Relaxed point defects in InGeO3 (P-31m)

Each is one defect in a periodic cell, named by the atoms that it adds and removes. Nearby atoms may have rearranged, and its site needn't be the most stable one. Unless it was free, the lattice is the bulk crystal's, which may come from another functional.

In in place of one Ge atom (Ge15In17O48, charge -2, atomic moments summing to 0.6 μB), loosely relaxed in r2SCAN:
80
Lattice="-4.987 -8.6377 0 -9.9739 0 0 0 0 -13.6451" pbc="T T T"
Ge -12.563 -7.363 -13.613
Ge -7.571 -7.031 -13.616
Ge -10.163 -5.773 -13.602
Ge -4.792 -2.881 -13.612
Ge -7.369 -1.597 -13.601
Ge -2.407 -1.266 -13.601
Ge -9.97 -2.88 -13.483
O -8.156 -8.545 -12.592
O -10.959 -7.111 -12.591
O -8.623 -5.828 -12.588
O -10.896 -4.28 -12.642
O -8.292 -2.983 -12.645
O -3.224 -2.571 -12.585
O -5.812 -1.616 -12.591
O -10.72 -1.377 -12.642
O -8.09 -0.238 -12.584
O -6.291 -6.73 -12.335
O -13.463 -6.404 -12.332
O -5.173 -4.138 -12.328
In -4.881 -8.101 -11.721
In -7.066 -4.677 -11.719
In -3.007 -4.497 -11.72
In -9.971 -8.635 -11.591
In -4.99 -8.577 -8.984
In -7.43 -4.348 -8.983
In -2.547 -4.349 -8.982
In -9.976 -8.637 -8.89
O -11.825 -8.621 -7.871
O -9.038 -7.044 -7.872
O -11.549 -5.912 -7.88
O -9.299 -4.326 -7.932
O -6.564 -2.724 -7.88
O -1.595 -2.741 -7.932
O -9.061 -1.568 -7.932
O -4.079 -1.608 -7.871
O -1.842 0 -7.88
O -4.068 -7.026 -7.82
O -6.548 -5.922 -7.821
O -4.353 -4.326 -7.822
Ge -9.964 -5.751 -6.859
Ge -9.976 -2.879 -6.922
Ge -2.497 -1.453 -6.859
Ge -7.495 -1.431 -6.859
Ge -12.469 -7.179 -6.807
Ge -7.467 -7.207 -6.808
Ge -4.99 -5.758 -6.763
Ge -5.005 -2.887 -6.808
O -10.889 -7.027 -5.78
O -8.41 -5.925 -5.766
O -10.591 -4.308 -5.831
O -8.431 -2.697 -5.83
O -3.423 -2.712 -5.766
O -10.906 -1.632 -5.831
O -5.928 -1.595 -5.78
O -8.121 0 -5.765
O -3.139 -0.015 -5.781
O -5.909 -7.058 -5.723
O -13.377 -5.904 -5.724
O -5.656 -4.312 -5.724
In -12.412 -4.29 -4.754
In -7.536 -4.282 -4.755
In -9.981 -0.064 -4.755
In -4.989 0 -4.75
In -12.034 -4.169 -2.029
In -7.822 -4.018 -2.029
In -10.06 -0.45 -2.03
In -4.984 -0.002 -2.017
In -4.981 -5.759 -1.85
O -6.895 -5.653 -1.057
O -9.696 -4.341 -1.138
O -1.401 -2.387 -1.136
O -8.844 -1.909 -1.137
O -6.826 -8.434 -1.012
O -14.099 -7.469 -1.048
O -9.164 -6.999 -1.029
O -11.722 -6.015 -1.011
O -3.936 -4.157 -1.048
O -6.379 -2.825 -1.011
O -3.967 -1.52 -1.027
O -6.809 -0.119 -1.028

In in place of one O atom (Ge16In17O47, charge +1), loosely relaxed in r2SCAN:
80
Lattice="-4.987 -8.6377 0 -9.9739 0 0 0 0 -13.6451" pbc="T T T"
Ge -10.001 -2.884 -13.642
Ge -4.991 -2.854 -13.631
O -8.121 -8.634 -12.628
O -10.968 -7.041 -12.614
O -5.927 -7.017 -12.615
O -8.461 -5.972 -12.576
O -3.449 -5.942 -12.602
O -10.642 -4.328 -12.601
O -5.638 -4.291 -12.573
O -8.414 -2.74 -12.585
O -3.425 -2.696 -12.587
O -10.875 -1.577 -12.617
O -5.928 -1.536 -12.59
In -14.605 -8.589 -11.866
In -9.914 -8.562 -11.603
In -7.499 -4.398 -11.596
In -2.518 -4.317 -11.588
In -7.472 -1.425 -9.95
In -5.121 -8.508 -9.013
In -9.825 -8.558 -8.868
In -7.497 -4.462 -8.869
In -12.463 -4.319 -8.893
O -6.897 -8.622 -7.896
O -14.017 -7.04 -7.878
O -8.993 -6.942 -7.892
O -6.505 -5.973 -7.88
O -11.519 -5.924 -7.904
O -9.338 -4.293 -7.889
O -4.342 -4.32 -7.887
O -6.594 -2.744 -7.896
O -1.569 -2.7 -7.905
O -4.07 -1.609 -7.897
O -9.034 -1.539 -7.919
O -6.783 -0.022 -7.907
Ge -12.448 -7.19 -6.856
Ge -9.978 -2.849 -6.866
Ge -7.465 -7.189 -6.787
Ge -4.956 -5.766 -6.819
Ge -9.969 -5.728 -6.817
Ge -4.985 -2.888 -6.846
Ge -7.478 -1.433 -6.793
Ge -2.499 -1.436 -6.842
O -13.063 -8.62 -5.775
O -8.147 -8.633 -5.787
O -10.873 -7.045 -5.811
O -5.895 -7.034 -5.759
O -13.363 -5.914 -5.784
O -8.391 -5.889 -5.769
O -10.62 -4.294 -5.793
O -5.631 -4.32 -5.793
O -8.427 -2.689 -5.787
O -3.42 -2.707 -5.792
O -5.911 -1.625 -5.784
O -0.921 -1.579 -5.813
In -7.471 -4.283 -4.771
In -2.489 -4.297 -4.776
In -9.944 -0.008 -4.793
In -5.003 -0.009 -4.765
In -7.499 -4.277 -2.066
In -2.536 -4.268 -2.086
In -4.996 -0.014 -2.057
In -0.029 -0.02 -2.089
O -6.858 -8.627 -1.09
O -9.081 -7.037 -1.06
O -4.104 -7.027 -1.074
O -11.56 -5.889 -1.093
O -1.579 -2.706 -1.063
O -9.059 -1.614 -1.063
O -4.067 -1.604 -1.053
O -11.883 -8.621 -1.032
O -6.6 -5.88 -1.045
O -9.334 -4.314 -1.04
O -4.361 -4.304 -1.037
O -6.562 -2.689 -1.034
Ge -12.487 -7.13 -0.083
Ge -7.492 -7.2 -0.02
Ge -9.994 -5.755 -0.019
Ge -5.033 -5.734 -0.007
Ge -7.505 -1.443 -0.006
Ge -2.484 -1.427 -0.001

In in place of one O atom (Ge16In17O47, charge +3), loosely relaxed in r2SCAN:
80
Lattice="-4.987 -8.6377 0 -9.9739 0 0 0 0 -13.6451" pbc="T T T"
Ge -9.898 -2.885 -13.64
O -10.866 -7.033 -12.64
O -5.869 -7.033 -12.635
O -13.301 -6.008 -12.606
O -8.333 -5.965 -12.6
O -10.544 -4.328 -12.614
O -5.548 -4.345 -12.607
O -8.296 -2.699 -12.6
O -3.324 -2.729 -12.602
O -10.839 -1.623 -12.619
O -5.861 -1.621 -12.622
O -2.945 -0.018 -12.501
In -9.89 -8.615 -11.618
In -12.391 -4.355 -11.573
In -7.394 -4.382 -11.585
In -0.952 -0.004 -11.336
In -7.618 -1.275 -9.928
In -9.861 -8.542 -8.861
In -7.534 -4.441 -8.853
In -2.545 -4.288 -8.88
In -5.206 -8.498 -8.745
O -6.66 -2.67 -7.965
O -11.823 -8.629 -7.929
O -7.04 -8.611 -7.859
O -4.078 -6.992 -7.921
O -9.063 -6.928 -7.875
O -6.568 -5.996 -7.904
O -11.574 -5.893 -7.904
O -9.382 -4.264 -7.897
O -4.421 -4.296 -7.926
O -1.629 -2.659 -7.904
O -4.13 -1.589 -7.883
O -9.092 -1.511 -7.945
Ge -12.494 -7.156 -6.862
Ge -5.053 -2.866 -6.876
Ge -10.044 -2.835 -6.867
Ge -10.028 -5.702 -6.826
Ge -5.026 -5.736 -6.843
Ge -7.527 -1.399 -6.799
Ge -2.581 -1.427 -6.795
Ge -7.55 -7.171 -6.749
O -5.725 -4.295 -5.855
O -13.138 -8.589 -5.811
O -10.942 -7.012 -5.803
O -5.938 -7.034 -5.789
O -8.459 -5.867 -5.764
O -3.466 -5.894 -5.81
O -10.664 -4.268 -5.8
O -8.486 -2.652 -5.811
O -3.498 -2.711 -5.792
O -5.977 -1.61 -5.795
O -0.968 -1.544 -5.822
O -8.208 -8.618 -5.722
In -10.079 -8.624 -4.773
In -5.01 -8.621 -4.776
In -2.542 -4.299 -4.816
In -7.541 -4.246 -4.812
In -7.405 -4.396 -2.156
In -12.395 -4.247 -2.16
In -9.937 -0.028 -2.089
In -4.951 -0.024 -2.065
O -11.395 -5.865 -1.171
O -6.394 -2.795 -1.156
O -6.456 -5.941 -1.105
O -11.428 -2.712 -1.101
O -1.811 -0.017 -1.072
O -13.958 -7.092 -1.041
O -8.997 -7.075 -1.038
O -4.199 -4.364 -1.023
O -9.184 -4.304 -1.021
O -8.963 -1.571 -1.004
O -4.001 -1.596 -1.029
O -6.848 -0.018 -0.872
Ge -12.336 -7.024 -0.163
Ge -7.401 -7.188 -0.073
Ge -7.335 -1.645 -0.146
Ge -2.407 -1.483 -0.055
Ge -4.911 -5.789 -0.009
Ge -9.863 -5.737 -0.014
Ge -4.859 -2.932 0.001

In in place of one O atom (Ge16In17O47, charge +5), loosely relaxed in r2SCAN:
80
Lattice="-4.987 -8.6377 0 -9.9739 0 0 0 0 -13.6451" pbc="T T T"
Ge -9.896 -5.636 -13.608
Ge -9.956 -2.778 -13.625
Ge -4.906 -2.846 -13.626
O -10.902 -6.939 -12.607
O -5.882 -6.948 -12.628
O -13.337 -5.929 -12.616
O -5.569 -4.265 -12.583
O -10.569 -4.221 -12.583
O -3.377 -2.639 -12.582
O -5.95 -1.558 -12.55
O -0.93 -1.546 -12.606
O -7.957 -8.555 -12.456
O -8.36 -5.869 -12.53
O -8.379 -2.473 -12.49
In -9.924 -8.546 -11.675
In -7.439 -4.212 -11.683
In -12.438 -4.274 -11.582
In -5.878 -8.559 -11.359
In -7.422 -1.667 -9.668
In -9.818 -8.623 -8.875
In -12.495 -4.369 -8.91
In -5.147 -8.568 -8.776
In -7.549 -4.579 -8.79
O -9 -1.637 -8.107
O -6.864 -0.161 -8.086
O -9.413 -4.366 -7.959
O -6.614 -2.784 -7.984
O -14.029 -7.051 -7.932
O -9.013 -7.003 -7.93
O -6.515 -6.091 -7.947
O -11.556 -6.004 -7.943
O -4.37 -4.363 -7.902
O -1.603 -2.741 -7.917
O -4.097 -1.657 -7.886
O -1.999 -0.05 -7.89
Ge -12.499 -7.209 -6.88
Ge -10.02 -5.812 -6.863
Ge -10.042 -2.952 -6.888
Ge -7.51 -7.257 -6.775
Ge -4.991 -5.794 -6.841
Ge -4.975 -2.94 -6.845
Ge -7.496 -1.486 -6.771
Ge -2.529 -1.499 -6.818
O -10.909 -7.166 -5.893
O -5.72 -4.356 -5.871
O -8.46 -2.771 -5.893
O -10.861 -1.597 -5.886
O -8.161 -0.031 -5.888
O -5.918 -7.079 -5.81
O -13.407 -5.969 -5.804
O -8.439 -5.942 -5.826
O -10.647 -4.377 -5.828
O -3.443 -2.763 -5.78
O -5.935 -1.663 -5.821
O -3.163 -0.055 -5.746
In -12.484 -4.374 -4.792
In -7.533 -4.352 -4.805
In -5.018 -0.059 -4.762
In -0.022 -0.029 -4.772
In -5.001 -8.575 -2.075
In -9.945 -8.536 -2.055
In -7.438 -4.309 -2.13
In -2.454 -4.174 -2.135
O -13.984 -6.993 -1.068
O -6.494 -5.853 -1.076
O -11.401 -5.773 -1.147
O -6.46 -2.714 -1.099
O -11.482 -2.622 -1.088
O -6.848 -8.566 -1.049
O -9.025 -6.97 -0.982
O -4.252 -4.259 -1.023
O -9.015 -1.478 -0.986
O -4.079 -1.468 -0.965
O -9.17 -4.196 -0.935
O -11.841 -8.562 -0.842
Ge -12.366 -6.932 -0.167
Ge -7.392 -1.526 -0.128
Ge -7.426 -7.099 -0.039
Ge -4.933 -5.704 -0.022
Ge -2.463 -1.395 -0.035

In in place of one O atom (Ge16In17O47, charge -1), loosely relaxed in r2SCAN:
80
Lattice="-4.987 -8.6377 0 -9.9739 0 0 0 0 -13.6451" pbc="T T T"
Ge -5.104 -5.863 -13.635
Ge -10.072 -2.879 -13.64
O -3.309 -0.061 -12.823
O -6.121 -7.127 -12.693
O -8.549 -6.009 -12.656
O -3.504 -2.787 -12.686
O -5.927 -1.571 -12.672
O -1.089 -1.586 -12.705
O -10.999 -7.098 -12.627
O -3.55 -6.061 -12.578
O -5.725 -4.382 -12.595
O -10.717 -4.346 -12.602
O -8.514 -2.701 -12.553
In -10.004 -8.619 -11.595
In -7.6 -4.444 -11.637
In -2.627 -4.41 -11.644
In -1.607 -0.062 -11.147
In -7.806 -1.312 -10.565
In -14.733 -8.457 -9.012
In -9.83 -8.522 -8.899
In -12.357 -4.272 -8.909
In -7.364 -4.295 -8.913
O -11.696 -8.567 -7.87
O -8.88 -6.943 -7.902
O -11.393 -5.855 -7.89
O -6.397 -5.83 -7.854
O -9.199 -4.245 -7.876
O -4.209 -4.229 -7.859
O -11.423 -2.671 -7.897
O -6.444 -2.675 -7.877
O -3.931 -1.507 -7.908
O -6.618 -8.55 -7.819
O -13.885 -6.907 -7.839
O -8.934 -1.526 -7.85
Ge -2.345 -1.357 -6.864
Ge -12.33 -7.118 -6.816
Ge -7.314 -7.125 -6.827
Ge -9.831 -5.688 -6.833
Ge -4.839 -5.663 -6.787
Ge -9.85 -2.809 -6.832
Ge -4.858 -2.79 -6.844
Ge -7.367 -1.373 -6.824
O -12.976 -8.56 -5.762
O -7.973 -8.561 -5.788
O -10.748 -6.971 -5.795
O -8.268 -5.853 -5.784
O -10.483 -4.256 -5.771
O -8.284 -2.641 -5.755
O -3.295 -2.611 -5.792
O -10.791 -1.575 -5.764
O -5.79 -1.531 -5.802
O -5.778 -6.921 -5.727
O -13.237 -5.833 -5.748
O -5.485 -4.22 -5.744
In -14.847 -8.585 -4.801
In -9.816 -8.582 -4.811
In -12.34 -4.202 -4.771
In -7.356 -4.249 -4.772
In -4.992 -0.059 -2.151
In -2.63 -4.399 -2.082
In -7.597 -4.295 -2.074
In -0.097 -0.062 -2.103
O -6.885 -0.024 -1.32
O -2.033 -0.05 -1.263
O -9.184 -7.014 -1.169
O -4.159 -1.748 -1.198
O -4.188 -7.111 -1.072
O -6.656 -5.932 -1.134
O -4.464 -4.413 -1.059
O -1.629 -2.787 -1.148
O -9.141 -1.655 -1.097
O -11.705 -5.962 -1.02
O -9.42 -4.335 -1.036
O -6.69 -2.744 -1.009
Ge -7.605 -7.219 -0.18
Ge -2.597 -1.528 -0.176
Ge -7.564 -1.319 -0.072
Ge -12.589 -7.367 -0.024
Ge -10.118 -5.789 -0.042
Ge -5.1 -2.946 -0.037

In in place of one O atom (Ge16In17O47, charge +2, atomic moments summing to 0.6 μB), loosely relaxed in r2SCAN:
80
Lattice="-4.987 -8.6377 0 -9.9739 0 0 0 0 -13.6451" pbc="T T T"
Ge -5.015 -5.762 -13.642
Ge -9.986 -2.873 -13.627
O -10.951 -7.029 -12.629
O -5.947 -7.009 -12.591
O -13.405 -5.993 -12.577
O -8.44 -5.96 -12.588
O -10.627 -4.32 -12.603
O -5.622 -4.308 -12.591
O -8.377 -2.711 -12.595
O -3.404 -2.714 -12.593
O -10.884 -1.586 -12.591
O -5.918 -1.576 -12.63
O -3.142 -0.002 -12.628
In -14.868 -8.587 -11.656
In -9.935 -8.582 -11.605
In -7.473 -4.396 -11.588
In -2.501 -4.333 -11.569
In -7.474 -1.394 -9.941
In -9.82 -8.549 -8.87
In -5.149 -8.501 -8.888
In -7.502 -4.464 -8.862
In -2.501 -4.306 -8.889
O -6.947 -8.616 -7.887
O -14.02 -7.023 -7.881
O -9.005 -6.931 -7.891
O -6.513 -5.982 -7.884
O -11.529 -5.913 -7.907
O -9.345 -4.28 -7.896
O -4.358 -4.314 -7.896
O -6.608 -2.724 -7.922
O -1.58 -2.684 -7.909
O -4.083 -1.602 -7.898
O -9.041 -1.525 -7.938
O -6.791 -0.011 -7.917
Ge -12.45 -7.176 -6.856
Ge -4.998 -2.88 -6.859
Ge -9.993 -2.843 -6.872
Ge -7.487 -7.179 -6.77
Ge -4.97 -5.754 -6.818
Ge -9.981 -5.717 -6.824
Ge -7.481 -1.421 -6.799
Ge -2.522 -1.434 -6.829
O -13.075 -8.61 -5.788
O -8.162 -8.627 -5.769
O -10.884 -7.032 -5.809
O -5.903 -7.033 -5.762
O -13.378 -5.909 -5.784
O -8.407 -5.878 -5.771
O -10.626 -4.282 -5.798
O -5.652 -4.308 -5.81
O -8.44 -2.672 -5.802
O -3.437 -2.705 -5.795
O -5.924 -1.621 -5.789
O -0.927 -1.563 -5.825
In -7.488 -4.266 -4.795
In -2.497 -4.293 -4.795
In -9.948 -0.001 -4.795
In -5.027 -0.002 -4.767
In -7.493 -4.369 -2.12
In -2.504 -4.22 -2.125
In -4.983 -0.019 -2.059
In -0.034 -0.023 -2.096
O -6.847 -8.633 -1.074
O -9.069 -7.027 -1.07
O -11.522 -5.856 -1.128
O -6.565 -5.918 -1.057
O -6.5 -2.763 -1.122
O -11.518 -2.685 -1.064
O -4.048 -1.625 -1.068
O -14.06 -7.081 -1.022
O -4.299 -4.351 -1.023
O -9.294 -4.291 -1.031
O -9.042 -1.57 -1.008
O -11.887 -8.636 -0.945
Ge -12.438 -7.061 -0.124
Ge -7.425 -1.577 -0.105
Ge -7.492 -7.205 -0.023
Ge -9.963 -5.733 -0.022
Ge -4.942 -2.899 -0.005
Ge -2.481 -1.432 -0.002

In in place of one O atom (Ge16In17O47, charge +4, atomic moments summing to 0.7 μB), loosely relaxed in r2SCAN:
80
Lattice="-4.987 -8.6377 0 -9.9739 0 0 0 0 -13.6451" pbc="T T T"
Ge -9.881 -5.676 -13.64
Ge -4.887 -2.88 -13.632
Ge -9.925 -2.825 -13.628
O -10.885 -6.975 -12.626
O -5.881 -6.981 -12.631
O -13.325 -5.956 -12.61
O -8.349 -5.908 -12.576
O -10.559 -4.269 -12.601
O -5.568 -4.297 -12.598
O -3.355 -2.675 -12.59
O -10.876 -1.579 -12.609
O -5.903 -1.58 -12.591
O -7.937 -8.596 -12.469
O -8.34 -2.591 -12.546
In -9.909 -8.574 -11.65
In -12.415 -4.305 -11.584
In -7.421 -4.298 -11.621
In -5.891 -8.593 -11.349
In -7.48 -1.502 -9.674
In -9.823 -8.579 -8.881
In -7.548 -4.543 -8.864
In -2.53 -4.338 -8.896
In -5.184 -8.531 -8.784
O -6.652 -2.717 -7.982
O -9.035 -1.576 -8.022
O -6.851 -0.081 -7.987
O -9.031 -6.962 -7.915
O -4.064 -7.035 -7.931
O -11.562 -5.957 -7.929
O -6.54 -6.05 -7.931
O -9.383 -4.319 -7.922
O -4.399 -4.336 -7.923
O -1.61 -2.707 -7.917
O -4.118 -1.628 -7.892
O -2.03 -0.02 -7.892
Ge -12.492 -7.197 -6.878
Ge -10.039 -2.901 -6.881
Ge -5.013 -2.911 -6.869
Ge -7.528 -7.221 -6.768
Ge -10.022 -5.76 -6.848
Ge -5.006 -5.774 -6.85
Ge -2.553 -1.472 -6.817
Ge -7.513 -1.449 -6.75
O -10.919 -7.1 -5.857
O -5.724 -4.333 -5.873
O -0.922 -1.57 -5.865
O -13.141 -8.631 -5.831
O -5.923 -7.072 -5.81
O -8.447 -5.917 -5.794
O -3.447 -5.939 -5.814
O -10.657 -4.33 -5.815
O -8.478 -2.718 -5.835
O -3.467 -2.744 -5.796
O -5.951 -1.653 -5.799
O -3.192 -0.026 -5.744
In -7.534 -4.315 -4.807
In -2.529 -4.344 -4.814
In -5.047 -0.028 -4.768
In -0.025 -0.013 -4.764
In -9.95 -8.597 -2.051
In -4.974 -8.611 -2.076
In -7.425 -4.343 -2.131
In -2.441 -4.198 -2.133
O -11.403 -5.813 -1.159
O -6.825 -8.603 -1.06
O -13.972 -7.029 -1.058
O -6.476 -5.894 -1.096
O -11.457 -2.655 -1.093
O -6.43 -2.74 -1.131
O -9.014 -7.014 -1.02
O -4.232 -4.299 -1.024
O -9.186 -4.24 -0.987
O -8.99 -1.514 -0.989
O -4.041 -1.527 -0.997
O -11.85 -8.601 -0.851
Ge -12.356 -6.967 -0.162
Ge -7.42 -7.135 -0.058
Ge -7.368 -1.582 -0.129
Ge -4.926 -5.734 -0.014
Ge -2.44 -1.431 -0.041

Ge in place of one In atom (Ge17In15O48, charge +1), loosely relaxed in r2SCAN:
80
Lattice="-4.987 -8.6377 0 -9.9739 0 0 0 0 -13.6451" pbc="T T T"
Ge -12.475 -7.176 -13.631
Ge -7.496 -7.223 -13.633
Ge -9.972 -5.761 -13.617
Ge -4.958 -5.757 -13.632
Ge -9.946 -2.887 -13.63
Ge -4.985 -2.883 -13.617
Ge -7.489 -1.468 -13.63
Ge -2.509 -1.423 -13.632
O -5.826 -7.184 -12.557
O -10.926 -7.036 -12.563
O -8.39 -5.951 -12.564
O -13.388 -5.92 -12.577
O -10.599 -4.299 -12.562
O -5.613 -4.346 -12.564
O -8.402 -2.723 -12.576
O -3.404 -2.694 -12.563
O -5.938 -1.608 -12.563
O -10.813 -1.46 -12.555
O -8.29 -0.003 -12.554
O -3.139 -0.003 -12.578
Ge -9.973 -0.004 -11.77
In -12.464 -4.318 -11.557
In -7.477 -4.326 -11.56
In -4.989 -0.003 -11.562
In -7.488 -4.31 -8.87
In -2.501 -4.331 -8.873
In -4.975 -0.002 -8.869
In -0.002 -0.002 -8.948
O -9.047 -7.028 -7.883
O -4.065 -7.039 -7.939
O -11.538 -5.929 -7.884
O -6.556 -5.924 -7.898
O -9.341 -4.322 -7.883
O -4.354 -4.319 -7.884
O -6.551 -2.712 -7.883
O -1.569 -2.716 -7.9
O -9.051 -1.602 -7.939
O -4.06 -1.613 -7.883
O -6.84 -0.001 -7.899
O -1.85 -0.001 -7.939
Ge -12.469 -7.204 -6.852
Ge -7.477 -7.197 -6.851
Ge -4.992 -5.763 -6.852
Ge -9.979 -2.878 -6.852
Ge -7.482 -1.436 -6.851
Ge -2.49 -1.443 -6.852
Ge -9.976 -5.76 -6.823
Ge -4.988 -2.881 -6.823
O -10.905 -7.041 -5.78
O -5.908 -7.046 -5.806
O -8.402 -5.924 -5.78
O -3.425 -5.931 -5.807
O -10.621 -4.315 -5.781
O -5.632 -4.327 -5.78
O -8.412 -2.709 -5.806
O -3.414 -2.717 -5.781
O -5.917 -1.601 -5.78
O -0.92 -1.594 -5.808
O -8.135 -0.002 -5.807
O -3.128 -0.002 -5.807
In -7.486 -4.312 -4.781
In -2.5 -4.329 -4.781
In -4.98 -0.002 -4.782
In -0.001 -0.001 -4.792
In -12.454 -4.301 -2.057
In -7.467 -4.343 -2.056
In -9.971 -0.005 -2.068
In -5.01 -0.004 -2.056
O -14.03 -7.031 -1.049
O -9.061 -7.046 -1.027
O -11.54 -5.909 -1.026
O -6.544 -5.94 -0.968
O -9.316 -4.33 -1.026
O -4.33 -4.313 -1.027
O -11.532 -2.706 -0.965
O -6.553 -2.734 -1.025
O -9.042 -1.614 -1.048
O -4.074 -1.599 -1.026
O -6.853 -0.004 -0.965
O -1.857 -0.004 -1.05

Ge in place of one In atom (Ge17In15O48, charge -1), loosely relaxed in r2SCAN:
80
Lattice="-4.987 -8.6377 0 -9.9739 0 0 0 0 -13.6451" pbc="T T T"
Ge -9.969 -5.765 -13.634
Ge -4.982 -2.885 -13.632
O -5.869 -7.107 -12.661
O -10.858 -1.545 -12.669
O -8.191 -0.005 -12.672
O -10.913 -7.037 -12.586
O -13.384 -5.923 -12.623
O -8.395 -5.946 -12.579
O -10.599 -4.311 -12.586
O -5.614 -4.34 -12.582
O -8.4 -2.726 -12.624
O -3.409 -2.703 -12.584
O -5.928 -1.613 -12.585
O -3.138 -0.006 -12.619
Ge -9.964 -0.011 -11.832
In -12.466 -4.33 -11.583
In -7.481 -4.315 -11.584
In -4.978 -0.008 -11.587
In -4.997 -8.629 -8.933
In -7.491 -4.31 -8.855
In -2.501 -4.321 -8.857
In -4.987 0 -8.854
O -9.063 -7.03 -7.857
O -11.536 -5.915 -7.858
O -9.335 -4.329 -7.856
O -4.348 -4.305 -7.857
O -6.551 -2.721 -7.857
O -4.076 -1.607 -7.857
O -4.041 -6.994 -7.835
O -6.571 -5.899 -7.837
O -1.583 -2.735 -7.836
O -9.029 -1.641 -7.833
O -6.82 0 -7.836
O -1.901 0.001 -7.834
Ge -12.472 -7.191 -6.804
Ge -7.488 -7.203 -6.805
Ge -9.979 -5.758 -6.802
Ge -4.983 -5.755 -6.806
Ge -9.969 -2.879 -6.803
Ge -4.992 -2.877 -6.803
Ge -7.488 -1.446 -6.802
Ge -2.501 -1.434 -6.805
O -10.907 -7.023 -5.741
O -5.923 -7.019 -5.746
O -8.418 -5.933 -5.741
O -3.414 -5.906 -5.734
O -10.606 -4.319 -5.742
O -5.621 -4.315 -5.742
O -8.4 -2.733 -5.727
O -3.431 -2.703 -5.743
O -5.922 -1.613 -5.742
O -0.936 -1.616 -5.743
O -8.112 0.001 -5.743
O -3.155 0.001 -5.732
In -4.992 -8.635 -4.79
In -7.475 -4.336 -4.771
In -2.491 -4.307 -4.775
In -5.001 0 -4.768
In -12.467 -4.324 -2.072
In -7.478 -4.324 -2.075
In -9.973 -0.004 -2.085
In -4.981 -0.005 -2.077
O -14.018 -7.013 -1.109
O -9.056 -7.038 -1.053
O -11.525 -5.918 -1.058
O -9.322 -4.341 -1.057
O -4.341 -4.311 -1.054
O -11.545 -2.735 -1.053
O -6.54 -2.736 -1.054
O -9.029 -1.635 -1.111
O -4.071 -1.612 -1.055
O -6.817 -0.007 -1.054
O -1.878 -0.003 -1.105
O -6.559 -5.915 -1.048
Ge -12.462 -7.192 -0.036
Ge -7.485 -7.209 -0.027
Ge -4.973 -5.76 -0.029
Ge -9.96 -2.892 -0.036
Ge -7.477 -1.457 -0.036
Ge -2.5 -1.44 -0.032

Ge in place of one O atom (Ge17In16O47, charge +2), loosely relaxed in r2SCAN:
80
Lattice="-4.987 -8.6377 0 -9.9739 0 0 0 0 -13.6451" pbc="T T T"
Ge -9.953 -2.929 -13.621
Ge -2.464 -1.495 -13.63
Ge -4.997 -2.858 -13.464
O -10.939 -7.158 -12.824
O -13.333 -6.007 -12.703
O -5.926 -7.001 -12.634
O -8.474 -6.073 -12.555
O -10.644 -4.389 -12.639
O -3.347 -2.765 -12.554
O -10.826 -1.605 -12.634
O -5.614 -4.365 -12.541
O -8.432 -2.882 -12.42
O -2.915 -0.023 -12.445
O -5.767 -1.68 -12.163
In -12.461 -4.421 -11.562
Ge -7.619 -1.326 -11.612
In -9.814 -8.462 -11.538
In -7.462 -4.565 -11.507
In -5.876 -8.609 -11.326
In -12.464 -4.325 -8.87
In -9.97 -8.551 -8.847
In -5.001 -8.597 -8.783
In -7.495 -4.317 -8.839
O -11.833 -8.61 -7.898
O -6.88 -8.596 -7.878
O -4.042 -6.983 -7.918
O -11.522 -5.911 -7.877
O -6.55 -5.912 -7.871
O -9.349 -4.297 -7.873
O -4.349 -4.29 -7.898
O -6.566 -2.692 -7.906
O -1.584 -2.686 -7.911
O -9.049 -1.594 -7.928
O -4.082 -1.559 -7.908
O -9.04 -6.979 -7.842
Ge -9.992 -2.856 -6.851
Ge -4.997 -2.849 -6.863
Ge -7.49 -1.418 -6.857
Ge -2.514 -1.408 -6.854
Ge -12.459 -7.171 -6.836
Ge -7.484 -7.16 -6.794
Ge -9.975 -5.726 -6.794
Ge -4.985 -5.725 -6.839
O -13.123 -8.615 -5.813
O -8.105 -8.612 -5.759
O -10.908 -7.011 -5.754
O -5.9 -7.004 -5.783
O -3.422 -5.902 -5.794
O -10.633 -4.282 -5.777
O -5.622 -4.285 -5.792
O -8.426 -2.675 -5.797
O -3.442 -2.667 -5.804
O -5.937 -1.593 -5.796
O -0.937 -1.579 -5.819
O -8.403 -5.877 -5.736
In -4.995 -8.626 -4.833
In -2.527 -4.275 -4.83
In -7.467 -4.25 -4.791
In -4.983 -0.004 -4.837
In -2.587 -4.172 -2.157
In -4.835 -0.025 -2.16
In -0.123 -0.023 -2.171
In -7.396 -4.235 -2.088
O -11.876 -8.484 -1.393
O -11.465 -5.776 -1.243
O -9.117 -1.679 -1.185
O -4.105 -7.071 -1.11
O -9.019 -7.044 -1.09
O -6.549 -5.882 -1.064
O -11.532 -2.717 -1.061
O -1.902 -0.025 -1.068
O -9.197 -4.309 -0.98
O -4.369 -4.256 -1.01
O -6.522 -2.616 -0.94
O -4.138 -1.496 -0.831
Ge -7.558 -1.224 -0.382
Ge -12.404 -7.012 -0.334
Ge -7.458 -7.187 -0.071
Ge -9.944 -5.759 -0.069
Ge -4.976 -5.746 -0.021
